Relaxed point defects in Mg2ZnN2 (I4/mmm)

Each is one defect in a periodic cell, named by the atoms that it adds and removes. Nearby atoms may have rearranged, and its site needn't be the most stable one. Unless it was free, the lattice is the bulk crystal's, which may come from another functional.

Mg in place of one N atom (Mg25N23Zn12, charge +1), loosely relaxed in r2SCAN:
60
Lattice="0 0 10.3375 -7.8443 7.8443 0 -9.8054 -1.9611 5.1687" pbc="T T T"
Zn -3.877 3.878 0.03
N -3.935 -0.043 1.86
N -7.807 3.875 1.852
Mg -5.871 -0.041 2.638
Mg -7.817 1.92 2.61
Mg -3.915 1.937 2.599
Mg -5.847 3.88 2.601
Mg -2.057 -0.03 2.686
Mg -7.811 5.74 2.708
N -5.858 1.934 3.378
N -1.908 1.907 3.367
N -9.754 5.873 3.358
Zn -9.777 1.936 5.196
Zn -5.858 1.937 5.194
Zn -13.719 5.84 5.201
Zn -9.772 5.845 5.19
Zn -5.85 5.846 5.196
Mg -17.585 5.839 5.282
N -13.703 1.938 7.026
N -5.854 1.933 7.013
N -1.931 1.93 7.016
N -9.764 1.972 7.025
N -9.774 5.843 7.001
N -5.833 5.833 7.003
N -13.683 5.855 7.022
Mg -5.839 -0.017 7.751
Mg -1.91 -0.045 7.767
Mg -9.777 0.093 7.848
Mg -3.894 1.929 7.764
Mg -11.742 1.953 7.769
Mg -7.798 1.959 7.767
Mg -13.684 3.888 7.768
Mg -9.765 3.908 7.803
Mg -5.843 3.891 7.784
Mg -11.725 5.854 7.779
Mg -7.8 5.856 7.757
Mg -15.549 5.853 7.875
N -7.84 -0.048 8.525
N -3.894 -0.034 8.538
N -15.679 3.914 8.537
N -11.738 3.896 8.543
N -7.8 3.902 8.555
Zn -1.926 1.895 10.283
Zn -11.724 -0.041 10.369
Zn -7.819 -0.034 10.358
Zn -3.897 -0.033 10.366
Zn -11.738 3.902 10.359
Zn -7.796 3.902 10.369
N -7.805 -0.031 12.169
N -11.733 3.895 12.178
Mg -9.762 -0.049 12.938
Mg -11.731 1.935 12.926
Mg -13.694 3.885 12.949
Mg -9.784 3.876 12.917
Mg -15.657 5.839 12.925
Mg -11.762 5.838 12.936
N -13.688 1.928 13.713
N -9.771 1.932 13.707
N -17.598 5.836 13.683
N -13.705 5.839 13.724

Mg in place of one N atom (Mg25N23Zn12, charge +3), loosely relaxed in r2SCAN:
60
Lattice="0 0 10.3375 -7.8443 7.8443 0 -9.8054 -1.9611 5.1687" pbc="T T T"
Zn -0.072 0.005 0.112
N -3.959 3.871 1.75
N -7.859 3.925 1.843
Mg -3.975 1.939 2.526
Mg -5.897 3.862 2.499
Mg -2.133 -0.009 2.608
Mg -7.87 5.756 2.699
N -1.969 1.904 3.323
N -5.92 1.951 3.296
N -9.808 5.926 3.302
Zn -5.94 2.013 5.104
Zn -13.728 5.873 5.077
Zn -9.8 5.914 5.136
Zn -6.023 5.887 5.138
Zn -2.01 1.902 5.166
Zn -9.856 1.954 5.198
N -5.961 2.017 6.921
N -13.79 5.881 6.917
N -5.97 5.909 6.942
N -2.033 1.932 6.985
N -9.834 1.968 7.038
N -9.828 5.888 6.951
Mg -15.851 5.88 7.193
Mg -5.919 0.081 7.455
Mg -13.745 3.844 7.484
Mg -11.766 5.878 7.6
Mg -11.825 1.949 7.734
Mg -7.867 2.024 7.722
Mg -3.995 1.984 7.72
Mg -5.941 3.953 7.734
Mg -2.026 -0.007 7.761
Mg -9.851 3.94 7.771
Mg -7.91 5.897 7.786
Mg -9.835 0.114 7.875
N -7.818 -0.251 8.493
N -4.098 -0.066 8.457
N -7.891 3.936 8.537
N -3.985 3.933 8.457
N -11.907 3.975 8.466
N -15.656 4.168 8.47
N -0.083 0.001 8.614
Mg -14.263 5.915 9.114
Zn -7.992 0.015 10.332
Zn -4.027 -0.011 10.277
Zn -11.837 3.932 10.292
Zn -3.966 3.877 10.264
Zn -7.874 3.954 10.354
N -7.94 0.001 12.137
N -3.992 -0.012 12.091
N -11.805 3.92 12.107
Mg -11.821 5.868 12.847
Mg -5.948 0.001 12.88
Mg -11.824 1.956 12.895
Mg -7.909 1.961 12.946
Mg -13.782 3.916 12.864
Mg -9.859 3.908 12.889
Mg -15.775 5.888 12.941
Mg -9.897 0.001 12.971
N -13.779 5.88 13.615
N -9.87 1.971 13.712

Mg in place of one N atom (Mg25N23Zn12, charge -1, atomic moments summing to 0.8 μB), relaxed in r2SCAN:
60
Lattice="0 0 10.3375 -7.8443 7.8443 0 -9.8054 -1.9611 5.1687" pbc="T T T"
Mg -7.748 7.682 0.127
N -3.978 -0.04 1.883
N -7.801 3.832 1.857
N -3.897 3.895 1.893
Mg -2.013 -0.042 2.516
Mg -5.887 -0.039 2.638
Mg -7.822 1.919 2.617
Mg -3.908 1.924 2.628
Mg -9.774 3.877 2.593
Mg -5.849 3.88 2.607
Mg -7.807 5.763 2.56
Mg -11.767 5.853 2.629
N -9.743 5.88 3.339
N -5.883 5.884 3.349
N -5.864 1.929 3.409
Zn -13.565 1.82 5.214
Zn -9.83 1.885 5.199
Zn -5.873 1.929 5.225
Zn -1.908 1.907 5.173
Zn -13.801 5.832 5.211
Zn -9.767 5.858 5.169
Zn -5.866 5.858 5.173
Zn -11.57 -0.172 5.329
N -5.859 1.936 7.043
N -1.947 1.945 6.99
N -9.767 2.022 7.041
N -5.85 5.847 6.983
N -13.647 5.854 7.032
N -9.785 5.856 6.986
Mg -9.767 0.057 7.681
Mg -15.581 5.851 7.736
Mg -5.843 -0.025 7.77
Mg -1.913 -0.026 7.788
Mg -3.888 1.942 7.817
Mg -11.733 1.951 7.791
Mg -7.816 1.964 7.788
Mg -13.688 3.89 7.778
Mg -9.77 3.931 7.807
Mg -5.853 3.908 7.795
Mg -11.72 5.863 7.792
Mg -7.815 5.881 7.758
N -11.692 -0.07 8.51
N -7.852 -0.056 8.507
N -3.898 -0.036 8.543
N -7.807 3.922 8.547
N -3.917 3.917 8.545
N -11.738 3.905 8.578
Zn -7.838 -0.033 10.339
Zn -3.795 -0.006 10.382
Zn -11.734 3.915 10.395
Zn -7.787 4.004 10.372
N -7.814 -0.02 12.155
N -11.744 3.899 12.214
Mg -15.684 5.851 12.926
Mg -9.782 -0.044 12.953
Mg -11.746 1.926 12.985
Mg -13.716 3.893 12.962
N -9.768 1.94 13.697
N -13.731 5.845 13.725
N -17.612 5.852 13.65

Mg in place of one N atom (Mg25N23Zn12, charge -3), loosely relaxed in r2SCAN:
60
Lattice="0 0 10.3375 -7.8443 7.8443 0 -9.8054 -1.9611 5.1687" pbc="T T T"
Mg -7.262 7.214 0.092
N -3.987 -0.033 1.866
N -7.813 3.822 1.883
N -3.899 3.895 1.884
Mg -1.979 -0.049 2.434
Mg -5.89 -0.027 2.621
Mg -7.844 1.942 2.619
Mg -3.895 1.912 2.602
Mg -5.872 3.884 2.595
Mg -7.828 5.753 2.593
Mg -11.788 5.883 2.654
N -5.856 1.931 3.406
N -9.779 5.881 3.363
N -5.881 5.879 3.392
Zn -1.935 1.923 5.129
Zn -9.926 1.686 5.175
Zn -13.703 1.938 5.216
Zn -5.888 1.937 5.223
Zn -14.072 5.785 5.243
Zn -9.803 5.858 5.192
Zn -5.892 5.873 5.215
N -1.977 1.965 6.945
N -9.787 2.036 7.018
N -5.878 1.957 7.044
N -9.798 5.874 7.014
N -5.897 5.886 7.029
N -13.648 5.867 7.068
Mg -9.774 0.024 7.563
Mg -5.858 -0.013 7.772
Mg -1.954 -0.002 7.765
Mg -11.724 1.936 7.765
Mg -7.856 1.978 7.808
Mg -3.909 1.951 7.803
Mg -13.7 3.899 7.778
Mg -9.772 3.923 7.819
Mg -5.904 3.925 7.844
Mg -15.587 5.863 7.778
Mg -11.737 5.88 7.823
Mg -7.855 5.881 7.849
N -11.699 -0.066 8.477
N -7.863 -0.037 8.51
N -3.917 -0.005 8.538
N -11.753 3.897 8.58
N -7.841 3.9 8.577
N -3.921 3.912 8.551
Zn -7.848 0.001 10.337
Zn -3.559 0.081 10.377
Zn -11.754 3.928 10.399
Zn -7.628 4.454 10.41
N -7.836 -0.009 12.156
N -11.791 3.924 12.22
Mg -9.81 0.007 12.922
Mg -9.786 3.889 12.917
Mg -11.765 1.949 12.967
Mg -13.754 3.926 13.005
Mg -15.716 5.891 12.968
N -9.839 -1.911 13.734
N -9.805 1.964 13.659
N -13.75 5.88 13.74
Zn -10.93 -0.77 15.448

Mg in place of one N atom (Mg25N23Zn12, charge +2, atomic moments summing to 0.4 μB), loosely relaxed in r2SCAN:
60
Lattice="0 0 10.3375 -7.8443 7.8443 0 -9.8054 -1.9611 5.1687" pbc="T T T"
Zn -3.857 3.852 0.028
Zn -1.876 1.861 0.077
N -7.821 3.875 1.844
N -3.882 3.881 1.85
N -3.949 -0.03 1.851
Mg -5.881 -0.032 2.645
Mg -7.819 1.92 2.614
Mg -3.929 1.938 2.62
Mg -5.844 3.866 2.566
Mg -2.115 -0.022 2.734
Mg -7.812 5.663 2.809
N -9.759 5.887 3.343
N -5.866 1.943 3.377
N -1.907 1.907 3.368
N -5.866 5.865 3.357
Zn -1.923 1.919 5.204
Zn -9.771 1.956 5.196
Zn -5.866 1.959 5.192
Mg -17.59 5.84 5.225
Zn -13.717 5.849 5.192
Zn -5.82 5.814 5.193
Zn -9.789 5.867 5.181
N -5.852 1.94 7.009
N -9.773 1.986 7.024
N -9.78 5.847 6.988
N -5.819 5.818 6.997
N -13.676 5.856 7.014
Mg -5.828 -0.003 7.723
Mg -1.911 -0.046 7.75
Mg -3.89 1.927 7.75
Mg -7.795 1.972 7.745
Mg -13.668 3.881 7.734
Mg -7.798 5.847 7.727
Mg -11.742 1.967 7.789
Mg -9.774 3.921 7.808
Mg -5.838 3.884 7.796
Mg -11.723 5.857 7.785
Mg -9.78 0.152 7.907
Mg -15.466 5.852 7.974
N -7.844 -0.047 8.514
N -3.885 -0.025 8.538
N -11.745 3.902 8.546
N -7.804 3.906 8.546
Zn -7.816 -0.02 10.352
Zn -3.926 -0.036 10.36
Zn -11.759 3.901 10.361
Zn -7.817 3.908 10.359
N -11.731 -0.034 12.182
N -7.804 -0.024 12.159
N -11.743 3.891 12.179
Mg -9.758 -0.05 12.916
Mg -11.731 1.928 12.916
Mg -9.803 3.871 12.895
Mg -15.649 5.837 12.891
Mg -11.78 5.836 12.912
Mg -13.69 3.878 12.964
N -13.673 1.909 13.722
N -9.78 1.925 13.712
N -17.591 5.828 13.655
N -13.711 5.842 13.716

Mg in place of one N atom (Mg25N23Zn12, charge -2, atomic moments summing to 0.4 μB), loosely relaxed in r2SCAN:
60
Lattice="0 0 10.3375 -7.8443 7.8443 0 -9.8054 -1.9611 5.1687" pbc="T T T"
Zn -3.9 3.895 0.04
Mg -7.25 7.187 0.094
N -3.975 -0.035 1.86
N -7.82 3.828 1.878
N -3.903 3.895 1.876
Mg -1.984 -0.029 2.469
Mg -5.886 -0.025 2.619
Mg -7.841 1.939 2.623
Mg -3.897 1.921 2.599
Mg -5.868 3.882 2.595
Mg -7.815 5.743 2.625
Mg -11.78 5.879 2.635
N -9.771 5.89 3.35
N -5.858 1.928 3.399
N -5.876 5.872 3.401
Zn -1.936 1.931 5.14
Zn -9.921 1.773 5.178
Zn -5.878 1.943 5.217
Zn -13.942 5.793 5.234
Zn -9.794 5.882 5.18
Zn -5.884 5.869 5.223
N -9.785 2.014 7.013
N -5.879 1.956 7.037
N -1.971 1.962 6.955
N -9.796 5.881 7.001
N -5.897 5.892 7.035
N -13.665 5.867 7.063
Mg -9.783 0.026 7.622
Mg -5.861 -0.009 7.771
Mg -1.954 0.002 7.76
Mg -11.736 1.938 7.759
Mg -7.849 1.975 7.802
Mg -3.91 1.956 7.797
Mg -13.704 3.892 7.776
Mg -9.778 3.921 7.803
Mg -5.899 3.927 7.835
Mg -15.59 5.856 7.813
Mg -11.74 5.876 7.808
Mg -7.852 5.882 7.833
N -11.708 -0.057 8.491
N -7.863 -0.036 8.519
N -3.917 -0.009 8.53
N -3.921 3.914 8.545
N -11.751 3.9 8.567
N -7.85 3.903 8.564
Zn -7.853 -0.005 10.346
Zn -3.674 0.086 10.368
Zn -11.762 3.92 10.387
Zn -7.623 4.366 10.398
N -7.839 -0.014 12.166
N -11.782 3.922 12.208
Mg -9.813 0.003 12.92
Mg -9.787 3.889 12.909
Mg -11.77 1.946 12.963
Mg -13.749 3.921 12.995
Mg -15.713 5.888 12.971
N -9.806 1.958 13.674
N -13.74 5.879 13.738
N -9.842 -1.909 13.779
Zn -10.976 -0.759 15.453

Zn in place of one N atom (Mg24N23Zn13, charge +3), relaxed in r2SCAN:
60
Lattice="0 0 10.3375 -7.8443 7.8443 0 -9.8054 -1.9611 5.1687" pbc="T T T"
N -7.86 3.931 1.836
N -3.945 3.879 1.759
Mg -3.97 1.952 2.515
Mg -5.895 3.867 2.476
Mg -7.904 1.98 2.648
Mg -2.2 -0.012 2.676
Mg -7.864 5.759 2.702
N -1.924 1.888 3.296
N -5.905 1.976 3.311
N -9.807 5.927 3.291
Zn -1.966 1.91 5.143
Zn -5.921 2.027 5.121
Zn -13.764 5.874 5.118
Zn -9.826 5.908 5.131
Zn -9.841 1.954 5.186
Zn -17.493 5.844 5.179
Zn -6.04 5.816 5.16
N -5.95 2.019 6.934
Zn -15.91 5.685 6.941
N -9.852 5.882 6.944
N -9.802 1.939 7.017
N -2.015 1.954 6.959
N -13.879 5.871 6.976
N -5.964 5.904 6.954
Mg -5.922 0.086 7.516
Mg -13.714 3.832 7.569
Mg -2.034 0.003 7.726
Mg -11.782 1.926 7.707
Mg -7.856 2.014 7.747
Mg -3.98 1.989 7.709
Mg -9.844 3.922 7.741
Mg -11.783 5.874 7.697
Mg -5.935 3.946 7.756
Mg -7.921 5.889 7.764
Mg -9.76 0.075 7.861
N -4.055 -0.033 8.444
N -11.853 3.929 8.455
N -7.892 3.941 8.531
N -3.976 3.936 8.465
N -15.671 4.125 8.486
N -7.804 -0.114 8.568
N -0.085 0.003 8.553
Mg -14.672 5.945 9.044
Zn -4.029 -0.007 10.269
Zn -11.825 3.914 10.281
Zn -3.951 3.891 10.273
Zn -7.885 3.956 10.347
Zn -7.98 0.146 10.398
N -4.009 -0.009 12.091
N -11.812 3.928 12.097
N -7.927 0.025 12.193
Mg -11.84 5.864 12.829
Mg -5.945 0.014 12.919
Mg -11.821 1.969 12.887
Mg -13.777 3.915 12.877
Mg -9.863 3.915 12.872
Mg -15.763 5.897 12.916
Mg -9.892 0.021 12.965
N -9.874 1.99 13.704
N -13.781 5.879 13.651

Zn in place of one N atom (Mg24N23Zn13, charge -3), relaxed in r2SCAN:
60
Lattice="0 0 10.3375 -7.8443 7.8443 0 -9.8054 -1.9611 5.1687" pbc="T T T"
Zn -3.928 3.906 0.041
N -4.001 -0.01 1.882
N -7.839 3.834 1.869
N -3.924 3.918 1.868
Mg -2.032 -0.013 2.509
Mg -7.856 5.8 2.498
Mg -5.912 -0.027 2.613
Mg -3.939 1.932 2.607
Mg -9.791 3.894 2.623
Mg -5.911 3.899 2.6
Mg -11.785 5.887 2.633
N -5.92 5.917 3.337
N -5.893 1.944 3.389
N -9.782 5.899 3.371
Zn -8.878 -0.999 5.165
Zn -9.67 1.648 5.195
Zn -5.958 1.896 5.215
Zn -1.94 1.93 5.175
Zn -9.771 5.912 5.197
Zn -5.909 5.877 5.17
Zn -14.076 5.998 5.201
N -9.816 2.04 7.026
N -5.891 1.951 7.042
N -1.975 1.951 6.999
N -13.656 5.886 7.031
N -9.776 5.914 7.016
N -5.887 5.873 6.996
Mg -9.811 0.048 7.606
Mg -15.65 5.881 7.614
Mg -5.882 -0.021 7.814
Mg -3.935 1.93 7.803
Mg -11.752 1.975 7.776
Mg -7.866 1.97 7.814
Mg -13.72 3.941 7.771
Mg -5.908 3.909 7.798
Mg -9.777 3.951 7.794
Mg -11.739 5.909 7.794
Mg -1.946 0.005 7.878
Mg -7.835 5.895 7.869
N -11.734 -0.03 8.513
N -7.898 -0.046 8.504
N -3.932 0.001 8.578
N -11.763 3.927 8.558
N -7.83 3.912 8.564
N -3.93 3.911 8.554
Zn -7.89 -0.038 10.325
Zn -3.425 -0.108 10.407
Zn -11.719 3.976 10.38
Zn -8.012 4.442 10.394
Zn -8.612 7.058 10.469
N -7.869 -0.024 12.142
N -11.768 3.912 12.203
Mg -7.867 1.933 12.941
Mg -9.815 -0.007 12.966
Mg -11.771 1.951 12.959
Mg -13.736 3.919 12.957
Mg -15.697 5.875 12.963
N -9.848 1.952 13.693
N -13.736 5.851 13.701
N -9.776 -1.935 13.797

Zn in place of one N atom (Mg24N23Zn13, charge +2, atomic moments summing to 0.6 μB), relaxed in r2SCAN:
60
Lattice="0 0 10.3375 -7.8443 7.8443 0 -9.8054 -1.9611 5.1687" pbc="T T T"
Zn -3.859 3.853 0.019
Zn -1.89 1.864 0.138
N -3.93 -0.021 1.839
N -7.82 3.853 1.835
N -3.879 3.876 1.848
Mg -5.875 -0.037 2.619
Mg -7.82 1.909 2.604
Mg -3.923 1.934 2.64
Mg -5.851 3.864 2.577
Mg -2.07 -0.028 2.679
Mg -7.812 5.696 2.689
N -9.736 5.891 3.338
N -5.868 1.929 3.37
N -1.896 1.896 3.361
Zn -9.782 1.948 5.194
Zn -5.87 1.931 5.186
Zn -1.893 1.889 5.2
Zn -13.682 5.861 5.183
Zn -9.733 5.887 5.18
Zn -5.875 5.871 5.181
Zn -9.864 -1.875 5.327
N -5.854 1.931 7.003
N -1.909 1.909 7.016
N -9.781 1.97 7.017
N -5.852 5.849 6.999
N -13.656 5.858 7.003
N -9.749 5.866 6.995
Mg -5.833 -0.013 7.736
Mg -3.891 1.928 7.74
Mg -13.667 3.889 7.743
Mg -1.918 -0.046 7.778
Mg -9.775 0.105 7.842
Mg -11.74 1.963 7.809
Mg -7.798 1.951 7.752
Mg -9.768 3.917 7.787
Mg -5.85 3.886 7.773
Mg -7.802 5.846 7.804
Mg -15.503 5.854 7.849
Mg -11.712 5.856 7.771
N -7.852 -0.069 8.509
N -3.884 -0.023 8.536
N -15.687 3.922 8.504
N -11.734 3.906 8.541
N -7.809 3.886 8.539
Zn -7.853 -0.067 10.351
Zn -3.919 -0.025 10.353
Zn -11.732 3.91 10.357
Zn -7.819 3.87 10.352
N -7.825 -0.052 12.167
N -11.733 3.893 12.175
Mg -9.761 -0.042 12.947
Mg -11.732 1.928 12.906
Mg -13.692 3.891 12.943
Mg -9.793 3.872 12.91
Mg -11.758 5.839 12.917
Mg -15.647 5.84 12.965
N -13.681 1.917 13.706
N -9.783 1.923 13.713
N -13.689 5.848 13.707
N -17.604 5.843 13.815

Zn in place of one N atom (Mg24N23Zn13, charge -2, atomic moments summing to 0.4 μB), relaxed in r2SCAN:
60
Lattice="0 0 10.3375 -7.8443 7.8443 0 -9.8054 -1.9611 5.1687" pbc="T T T"
Zn -3.934 3.931 0.038
Zn -6.95 6.886 0.035
N -3.987 0.002 1.867
N -7.844 3.853 1.855
N -3.927 3.924 1.873
Mg -2.026 0.018 2.514
Mg -7.831 5.818 2.499
Mg -5.902 -0.014 2.606
Mg -7.863 1.949 2.599
Mg -3.931 1.955 2.608
Mg -9.79 3.908 2.612
Mg -5.898 3.917 2.606
Mg -11.781 5.899 2.618
N -9.768 5.922 3.34
N -1.942 1.943 3.368
N -5.894 1.952 3.389
N -5.912 5.911 3.361
Zn -10.644 -1.111 5.241
Zn -9.925 1.724 5.2
Zn -5.902 1.946 5.209
Zn -1.943 1.931 5.19
Zn -13.953 5.78 5.206
Zn -9.764 5.92 5.175
Zn -5.914 5.9 5.183
N -1.953 1.946 7.007
N -9.818 2.028 7.029
N -5.885 1.951 7.03
N -13.671 5.889 7.033
N -9.784 5.907 7.001
N -5.896 5.893 6.999
Mg -9.83 0.063 7.667
Mg -15.645 5.873 7.667
Mg -5.876 -0.012 7.796
Mg -1.951 0.003 7.84
Mg -3.914 1.949 7.804
Mg -11.768 1.971 7.775
Mg -7.862 1.973 7.781
Mg -13.729 3.932 7.78
Mg -9.79 3.94 7.784
Mg -5.895 3.927 7.8
Mg -11.748 5.901 7.785
Mg -7.838 5.881 7.83
N -7.895 -0.04 8.505
N -7.85 3.906 8.532
N -3.924 3.92 8.542
N -3.927 -0.004 8.553
N -11.764 3.934 8.564
Zn -7.898 -0.031 10.339
Zn -3.607 0.134 10.382
Zn -11.753 3.94 10.384
Zn -7.669 4.253 10.366
N -7.869 -0.02 12.165
N -11.769 3.927 12.205
Mg -9.814 -0.003 13.001
Mg -11.762 1.951 12.968
Mg -13.744 3.927 12.967
Mg -15.7 5.877 12.983
N -9.809 1.968 13.702
N -13.731 5.883 13.71
N -9.796 -1.959 13.854

One interstitial Mg atom (Mg49N48Zn24, charge +2), relaxed in r2SCAN:
121
Lattice="0 -7.8443 10.3375 0 7.8443 10.3375 -11.7665 -7.8443 0" pbc="T T T"
Mg -1.908 -2.022 1.183
N -7.845 -3.924 1.816
N -3.77 -3.781 1.832
N -0.138 -0.157 1.826
Mg -9.78 -7.868 2.566
Mg -7.841 -5.887 2.564
Mg -5.899 -3.904 2.573
Mg -4.009 -1.954 2.845
Mg -1.968 0.076 2.84
Mg -11.675 -9.8 2.887
N -9.833 -5.925 3.308
N -5.851 -5.851 3.31
N -5.945 -1.961 3.392
N -1.961 -1.962 3.406
Zn -9.835 -5.91 5.137
Zn -5.854 -5.867 5.14
Zn -9.72 -9.814 5.217
Zn -5.956 -1.956 5.213
Zn -1.965 -1.964 5.243
Zn -1.964 2.019 5.218
N -9.792 -9.811 7.02
N -9.811 -5.887 6.958
N -5.871 -5.891 6.961
N -1.959 -5.906 7.029
N -9.802 -1.967 6.982
N -5.889 -1.964 7.018
N -1.959 -1.967 7.037
N -1.961 1.97 7.026
Mg -5.888 -7.847 7.737
Mg -7.841 -5.885 7.727
Mg -9.79 -3.93 7.731
Mg -11.749 -1.968 7.739
Mg -11.758 -13.729 7.76
Mg -9.797 -11.777 7.756
Mg -11.748 -9.812 7.782
Mg -7.836 -9.812 7.783
Mg -9.798 -7.844 7.755
Mg -11.758 -5.894 7.754
Mg -3.927 -5.89 7.763
Mg -5.889 -3.932 7.755
Mg -1.957 -3.94 7.791
Mg -7.846 -1.966 7.778
Mg -3.936 -1.965 7.786
Mg -5.888 0.001 7.758
Mg -1.961 0.006 7.789
Mg -3.926 1.956 7.765
Mg -1.957 3.92 7.773
N -11.758 -11.775 8.524
N -3.928 -7.855 8.549
N -11.76 -7.846 8.52
N -7.837 -7.836 8.509
N -11.751 -3.928 8.538
N -7.846 -3.938 8.516
N -3.926 -3.933 8.519
N -7.849 0.006 8.512
N -3.926 0 8.523
Zn -11.763 -11.775 10.34
Zn -7.846 -11.791 10.333
Zn -11.762 -7.847 10.336
Zn -7.849 -7.825 10.327
Zn -11.756 -3.922 10.342
Zn -7.835 -3.939 10.332
Zn -3.919 -3.94 10.336
Zn -11.761 -0.027 10.341
Zn -7.837 0.009 10.329
Zn -3.916 -0.011 10.339
Zn -3.918 3.939 10.347
Zn -3.914 -7.873 10.355
N -7.849 -7.844 12.149
N -3.802 -7.972 12.178
N -7.837 -3.922 12.153
N -3.912 -3.938 12.154
N -0.01 -3.935 12.157
N -7.834 -0.005 12.15
N -3.907 0 12.156
N -0.008 0.004 12.153
N -0.161 4.083 12.164
Mg -9.814 -11.779 12.911
Mg -7.881 -9.805 12.907
Mg -5.903 -7.859 12.909
Mg -9.814 -7.839 12.914
Mg -7.845 -5.884 12.904
Mg -3.91 -5.881 12.912
Mg -0.016 -5.881 12.906
Mg -9.785 -3.901 12.896
Mg -5.87 -3.933 12.917
Mg -1.962 -3.903 12.925
Mg -7.804 -1.963 12.912
Mg -3.918 -1.971 12.925
Mg 0 -1.966 12.924
Mg -5.868 0.002 12.916
Mg -1.958 -0.032 12.926
Mg -3.902 1.945 12.904
Mg -0.019 1.95 12.899
Mg -1.967 3.835 13.228
N -9.84 -5.843 13.642
N -9.817 -9.811 13.68
N -5.859 -5.916 13.661
N -1.959 -5.839 13.737
N -9.738 -1.966 13.733
N -5.868 -1.965 13.684
N -1.958 -1.967 13.702
N -1.958 1.903 13.74
Zn -9.805 -9.818 15.5
Zn -9.837 -5.858 15.473
Zn -5.859 -5.902 15.49
Zn -5.874 -1.969 15.505
Zn -1.957 -1.964 15.522
Zn -1.966 1.88 15.559
N -9.814 -5.89 17.293
N -5.872 -5.883 17.309
N -5.879 -1.966 17.325
N -1.956 -1.967 17.346
Mg -9.794 -7.847 18.069
Mg -7.844 -5.888 18.066
Mg -5.891 -3.928 18.079
Mg -3.931 -1.963 18.081
Mg -1.962 -0.01 18.115
N -11.755 -7.854 18.873
N -7.839 -3.941 18.854
N -3.927 -3.92 18.879

One N vacancy (Mg48N47Zn24, charge +1), relaxed in r2SCAN:
119
Lattice="0 -7.8443 10.3375 0 7.8443 10.3375 -11.7665 -7.8443 0" pbc="T T T"
Zn 0 0 0.232
N -7.846 -3.916 1.824
N -3.919 -3.929 1.824
Mg -9.7 -7.845 2.616
Mg -7.83 -5.87 2.562
Mg -5.883 -3.923 2.597
Mg -3.936 -1.975 2.562
Mg -2.065 -0.001 2.615
N -9.847 -5.921 3.313
N -1.919 -1.925 3.314
N -5.893 -5.881 3.356
N -5.873 -1.965 3.356
Zn -9.837 -9.783 5.153
Zn -9.832 -5.907 5.15
Zn -5.889 -5.88 5.176
Zn -5.876 -1.965 5.176
Zn -1.935 -1.939 5.151
Zn -1.93 1.938 5.153
N -9.809 -9.804 6.966
N -9.808 -5.884 6.964
N -5.881 -5.883 6.994
N -1.942 -5.902 7.035
N -5.885 -1.962 6.994
N -1.958 -1.961 6.965
N -9.824 -1.942 7.036
N -1.957 1.959 6.966
Mg -7.844 -9.804 7.75
Mg -3.921 1.958 7.75
Mg -9.812 -11.767 7.756
Mg -9.805 -7.844 7.755
Mg -5.886 -7.844 7.757
Mg -7.844 -5.884 7.751
Mg -3.921 -5.888 7.765
Mg 0 -5.89 7.841
Mg -9.811 -3.921 7.754
Mg -5.883 -3.922 7.76
Mg -1.956 -3.924 7.753
Mg -7.845 -1.958 7.765
Mg -3.921 -1.961 7.751
Mg 0 -1.957 7.752
Mg -5.88 -0.001 7.757
Mg -1.961 -0.001 7.755
Mg 0.001 1.956 7.752
Mg -1.955 3.922 7.755
Mg 0 5.89 7.841
N -7.852 -7.844 8.525
N -3.935 -7.844 8.535
N -7.85 -3.927 8.522
N -3.916 -3.918 8.521
N -0.001 -3.902 8.534
N -7.831 -0.001 8.536
N -3.914 -0.002 8.525
N 0 0 8.525
N 0.001 3.902 8.534
Zn -7.851 -11.747 10.338
Zn -7.848 -7.836 10.346
Zn -3.951 -7.84 10.346
Zn -11.765 -3.96 10.347
Zn -7.85 -3.93 10.34
Zn -3.915 -3.918 10.34
Zn -0.002 -3.885 10.348
Zn -7.816 -0.004 10.346
Zn -3.918 -0.009 10.346
Zn 0.001 -0.001 10.349
Zn -3.915 3.902 10.337
N -7.845 -7.843 12.169
N -3.947 -7.843 12.165
N -7.848 -3.927 12.164
N -3.918 -3.918 12.163
N 0.001 -3.88 12.169
N -7.818 -0.002 12.165
N -3.921 -0.002 12.17
N 0 -0.001 12.174
N -0.001 3.88 12.169
Mg -9.792 -11.739 12.918
Mg -7.838 -9.8 12.944
Mg -9.8 -7.844 12.941
Mg -5.892 -7.844 12.947
Mg -7.84 -5.888 12.946
Mg -3.936 -5.87 12.905
Mg 0.001 -5.77 12.944
Mg -9.795 -3.949 12.92
Mg -5.883 -3.923 12.934
Mg -1.972 -3.896 12.92
Mg -7.83 -1.975 12.906
Mg -3.927 -1.958 12.945
Mg -5.874 -0.002 12.948
Mg -1.966 -0.002 12.941
Mg -3.928 1.955 12.944
Mg -1.974 3.894 12.918
Mg -0.001 5.769 12.944
Mg 0.001 -1.94 12.973
Mg -0.001 1.939 12.972
N -9.798 -9.804 13.727
N -9.8 -5.884 13.728
N -5.875 -5.88 13.695
N -1.918 -5.922 13.653
N -5.891 -1.966 13.695
N -1.967 -1.962 13.728
N -9.849 -1.924 13.653
N -1.968 1.959 13.727
Zn -5.882 -5.877 15.514
Zn -5.883 -1.969 15.515
Zn -9.814 -9.789 15.551
Zn -9.82 -5.896 15.552
Zn -1.947 -1.949 15.552
Zn -1.952 1.944 15.551
N -5.886 -5.883 17.332
N -5.88 -1.962 17.332
N -9.825 -5.901 17.374
N -1.941 -1.944 17.374
Mg -7.846 -5.887 18.105
Mg -5.883 -3.922 18.098
Mg -3.92 -1.958 18.105
Mg -9.813 -7.844 18.177
Mg -1.953 -0.001 18.176
N -7.851 -3.916 18.858
N -3.916 -3.93 18.858
N 0 0 19.05
